Relaxed surfaces of Bi6MgO12 (R-3)

Miller indices refer to the conventional cell with roughly a = 10.0 Å, c = 9.4 Å. A slab's termination, or an adsorbate's site, needn't be the most stable one. Unless it was free, the lattice is the bulk crystal's, which may come from another functional.

A (21-31) slab (24 Bi, 4 Mg and 48 O atoms, net moment 0.4 μB), relaxed in r2SCAN with the first 32 atoms held:
76
Lattice="6.6139 0 0 2.9645 13.5569 0 0 0 25.8836" pbc="T T F"
O 3.028 2.22 10.746
O 3.031 5.465 10.823
O 6.855 3.821 10.86
Bi 7.442 13.419 11.235
Bi 0.947 1.809 11.305
Bi 4.468 3.894 11.285
Mg 7.602 5.755 11.389
Bi 4.122 7.616 11.493
Bi 7.644 9.702 11.473
Bi 4.113 11.649 11.543
O 1.735 7.689 11.918
O 5.559 6.045 11.955
O 5.562 9.291 12.032
O 5.44 1.484 12.356
O 8.377 11.825 12.389
O 5.517 13.359 12.442
O 4.062 3.907 13.441
O 1.173 2.225 13.528
O 1.201 5.441 13.495
O 4.016 7.975 13.852
O 4.019 11.221 13.928
O 7.843 9.577 13.965
Bi 5.466 5.617 14.341
Bi 1.935 7.564 14.411
Bi 5.456 9.649 14.391
Mg 8.59 11.51 14.495
Bi 5.667 1.9 14.579
Bi 2.136 3.847 14.648
Bi 5.111 13.371 14.598
O 9.338 13.444 15.024
O 3.586 1.489 15.138
O 6.547 11.8 15.061
O 5.205 5.811 7.263
O 2.205 4.553 7.652
O 2.513 7.682 7.681
O 4.878 9.972 7.851
Bi 6.481 7.607 8.014
O 8.931 11.587 8.111
O 5.014 13.3 8.091
Bi 6.379 11.596 8.165
Bi 2.942 1.715 8.438
Bi 2.934 9.636 8.426
Bi 6.724 4.198 8.463
Bi 3.515 5.844 8.461
Mg 3.052 13.447 8.639
O 0.824 1.858 9.001
O 4.63 0.437 9.14
O 4.565 4.033 9.135
O 7.483 9.368 9.1
O 4.668 7.451 9.345
O 7.203 6.124 9.356
O 6.294 11.762 10.281
O 3.257 9.717 10.452
O 3.049 13.294 10.604
O 6.529 3.972 15.279
O 6.322 7.549 15.431
O 3.285 5.504 15.602
O 4.911 9.815 16.538
O 8.989 11.142 16.528
O 1.984 3.272 16.744
O 5.014 13.233 16.749
O 2.096 7.897 16.783
O 5.79 1.85 16.883
Mg 6.526 3.819 17.245
Bi 3.672 1.994 17.445
Bi 6.064 11.422 17.423
Bi 9.468 13.068 17.42
Bi 6.644 7.629 17.458
Bi 3.199 5.67 17.719
O 4.564 3.966 17.793
O 7.262 5.679 17.773
Bi 3.098 9.659 17.87
O 4.701 7.294 18.033
O 7.066 9.583 18.203
O 7.374 12.713 18.232
O 4.374 11.455 18.621

A (10-11) slab (12 Bi, 2 Mg and 24 O atoms, net moment 1.9 μB), relaxed in r2SCAN with the first 14 atoms held:
38
Lattice="6.6139 0 0 -0.9882 6.5397 0 0 0 27.0154" pbc="T T F"
O 2.04 0.496 11.581
Bi -0.042 1.155 11.797
O 4.452 2.255 11.777
O 5.385 5.289 12.458
Bi 1.158 4.907 12.66
O 1.564 2.864 13.347
Bi 3.489 1.698 13.668
O 2.595 5.838 14.008
O 5.839 0.95 14.1
Mg 4.638 5.391 14.46
O 4.425 3.293 14.821
O 0.067 4.944 14.913
Bi 0.16 2.544 15.253
O 2.085 1.379 15.573
Bi 4.395 2.286 7.351
O 4.207 0.132 7.848
O -0.242 1.804 7.78
O 5.277 4.299 8.232
Mg 5.246 6.411 8.375
Bi 0.74 3.724 8.59
O 0.544 6.016 8.949
O 3.286 2.308 9.194
Bi 3.268 0.264 9.784
O 5.414 0.074 10.212
O 0.1 3.24 10.516
Bi 4.611 4.142 10.729
O 2.472 4.847 10.776
O 3.91 5.34 16.39
Bi 1.289 5.95 16.373
Bi 3.548 3.219 16.96
O 1.456 4.021 17.185
O 5.756 2.066 17.306
O -0.177 6.349 17.784
O 3.423 0.392 17.916
Bi 4.443 6.43 18.146
O 4.584 4.305 18.827
Bi -0.261 3.052 19.07
O 5.654 1.142 19.789

A (14-50) slab (36 Bi, 6 Mg and 72 O atoms, net moment 3 μB), relaxed in r2SCAN with the first 38 atoms held:
114
Lattice="9.5926 0 0 -3.1975 15.3179 0 0 0 24.5098" pbc="T T F"
O 2.157 13.308 11.043
O 4.238 15.178 11.02
O -2.742 13.305 11.11
O -0.456 15.234 11.057
Bi 6.43 8.655 11.162
Bi 3.162 11.018 11.15
Bi 6.36 2.014 11.319
O 4.238 2.507 11.33
Mg 3.198 4.377 11.307
O 2.157 6.246 11.285
O 6.851 6.306 11.254
Bi 0.035 6.739 11.295
O -0.456 2.447 11.36
Bi 9.557 0.098 11.452
O 5.939 10.766 11.505
Bi 0.035 13.053 11.464
O 3.653 8.837 11.558
O -1.04 8.893 11.594
O 1.04 10.763 11.572
O 2.157 3.461 12.938
O 4.238 5.331 12.915
Bi 3.162 1.171 13.045
O 6.851 3.458 13.005
O -0.456 5.387 12.952
O 3.653 11.777 13.149
Bi 3.233 14.126 13.057
Bi 3.162 7.484 13.214
O 1.04 7.978 13.225
Mg 0 9.847 13.202
O -1.04 11.717 13.18
Bi 6.43 12.21 13.19
Bi 6.36 5.568 13.348
O 5.939 7.918 13.255
O 5.939 0.919 13.4
Bi 0.035 3.206 13.36
O 1.04 0.915 13.467
O 0.456 14.307 13.453
O 5.355 14.364 13.49
O 5.061 5.122 7.082
O 8.835 2.251 7.384
O 0.313 10.717 7.44
Bi -3.163 15.285 7.448
O 1.329 3.963 7.494
Bi 0.003 12.998 7.505
Bi 0.123 6.379 7.604
Bi 6.614 1.755 7.721
O 2.396 6.457 7.718
Bi 3.335 11.441 7.669
Bi 3.289 4.52 7.831
O 7.618 7.158 7.815
O 4.054 2.585 8.028
Mg 6.561 8.813 8.023
O -2.677 13.186 7.971
O 4.368 15.155 7.974
O 5.418 10.452 8.089
O 2.035 13.15 8.072
O -0.417 15.156 8.08
Bi 6.354 5.712 8.959
O 0.583 7.994 9.138
O 2.411 10.188 9.125
Bi 0.021 3.016 9.202
O 5.408 7.676 9.178
O 0.436 0.831 9.323
O -0.32 5.154 9.342
O -1.944 9.951 9.27
O 4.306 12.492 9.301
O 5.398 0.753 9.439
O 7.292 2.923 9.373
Bi 0.188 10.081 9.394
Bi 6.367 11.852 9.438
Bi 3.316 1.25 9.481
O -0.453 12.211 9.453
Mg 3.188 14.239 9.463
Bi 3.139 7.467 9.595
O 4.003 5.255 9.668
O 2.03 2.989 9.984
O 1.168 11.235 14.526
O -0.805 8.968 14.842
Bi 0.058 6.757 14.915
Bi -0.118 12.974 15.029
Mg -3.188 15.302 15.047
O 3.65 2.013 15.056
Bi 6.423 2.372 15.072
Bi 3.01 4.143 15.116
O 5.498 11.301 15.136
O -2.2 13.471 15.07
O 8.484 1.732 15.208
O 5.142 4.273 15.24
O 3.518 9.07 15.168
O 2.761 13.392 15.187
O 7.382 6.548 15.332
Bi 3.177 11.208 15.307
O 0.786 4.036 15.385
O 2.615 6.23 15.372
Bi 6.437 8.511 15.551
O 1.163 1.073 16.438
O 7.372 3.772 16.421
O 0.417 14.385 16.429
O 5.874 1.038 16.539
Mg 6.23 5.411 16.487
O -0.857 11.639 16.482
O 5.225 14.387 16.536
O 5.173 7.066 16.695
Bi -0.091 9.703 16.679
Bi -0.138 2.783 16.841
O 0.802 7.767 16.792
Bi 6.176 12.469 16.789
Bi 3.075 7.844 16.906
Bi 3.194 1.225 17.004
O 1.869 10.26 17.016
O 2.884 3.507 17.07
O 3.956 11.973 17.126
Bi 3.163 14.257 17.062
O -1.863 9.102 17.427

A (0001) slab (24 Bi, 4 Mg and 48 O atoms, net moment 6.6 μB), relaxed in r2SCAN with the first 32 atoms held:
76
Lattice="10.0279 0 0 5.014 8.6844 0 0 0 26.1328" pbc="T T F"
O 6.237 1.401 11.012
O 3.109 2.582 11.012
O 5.696 4.701 11.012
Bi 10.813 2.229 11.432
Bi 6.552 6.89 11.432
Bi 12.719 8.25 11.432
Bi 4.229 0.666 11.503
Bi 7.336 3.33 11.503
Bi 3.476 4.689 11.503
Mg 10.028 5.79 11.468
O 1.905 0.313 11.923
O 8.805 1.493 11.923
O 4.332 6.878 11.923
O 11.235 4.362 12.508
O 8.188 5.458 12.508
O 10.661 7.549 12.508
O 4.381 1.135 13.625
O 6.854 3.226 13.625
O 3.807 4.323 13.625
O 10.71 1.806 14.209
O 6.237 7.191 14.209
O 13.137 8.372 14.209
Bi 11.566 3.996 14.63
Bi 7.705 5.355 14.63
Bi 10.813 8.018 14.63
Bi 2.322 0.435 14.701
Bi 8.49 1.794 14.701
Mg 5.014 2.895 14.665
Bi 4.229 6.456 14.701
O 9.346 3.984 15.121
O 11.933 6.102 15.121
O 8.805 7.283 15.121
O 2.027 0.135 7.385
O 8.898 1.688 7.385
O 4.117 6.862 7.385
O 11.156 4.425 7.746
O 8.282 5.495 7.746
O 10.646 7.448 7.746
Bi 6.935 1.215 8.182
Bi 2.599 2.071 8.182
Bi 5.508 5.398 8.182
Mg 0 0 8.253
Bi 9.247 3.679 8.321
Bi 12.246 6.169 8.321
Bi 8.591 7.521 8.321
O 4.096 0.83 9.047
O 7.261 3.132 9.047
O 3.685 4.722 9.047
O 10.871 1.676 9.299
O 6.044 7.116 9.299
O 13.169 8.576 9.299
O 9.575 4.001 10.372
O 11.803 6.292 10.372
O 8.706 7.076 10.372
O 6.336 1.609 15.761
O 3.239 2.393 15.761
O 5.467 4.683 15.761
O 1.873 0.108 16.834
O 8.998 1.568 16.834
O 4.171 7.008 16.834
O 11.357 3.962 17.085
O 7.781 5.553 17.085
O 10.946 7.854 17.085
Bi 6.451 1.164 17.812
Bi 2.796 2.516 17.812
Bi 5.795 5.005 17.812
Mg 0 0 17.88
Bi 9.534 3.286 17.951
Bi 12.443 6.613 17.951
Bi 8.107 7.469 17.951
O 4.396 1.236 18.387
O 6.759 3.189 18.387
O 3.886 4.259 18.387
O 10.925 1.823 18.748
O 6.144 6.997 18.748
O 13.015 8.55 18.748
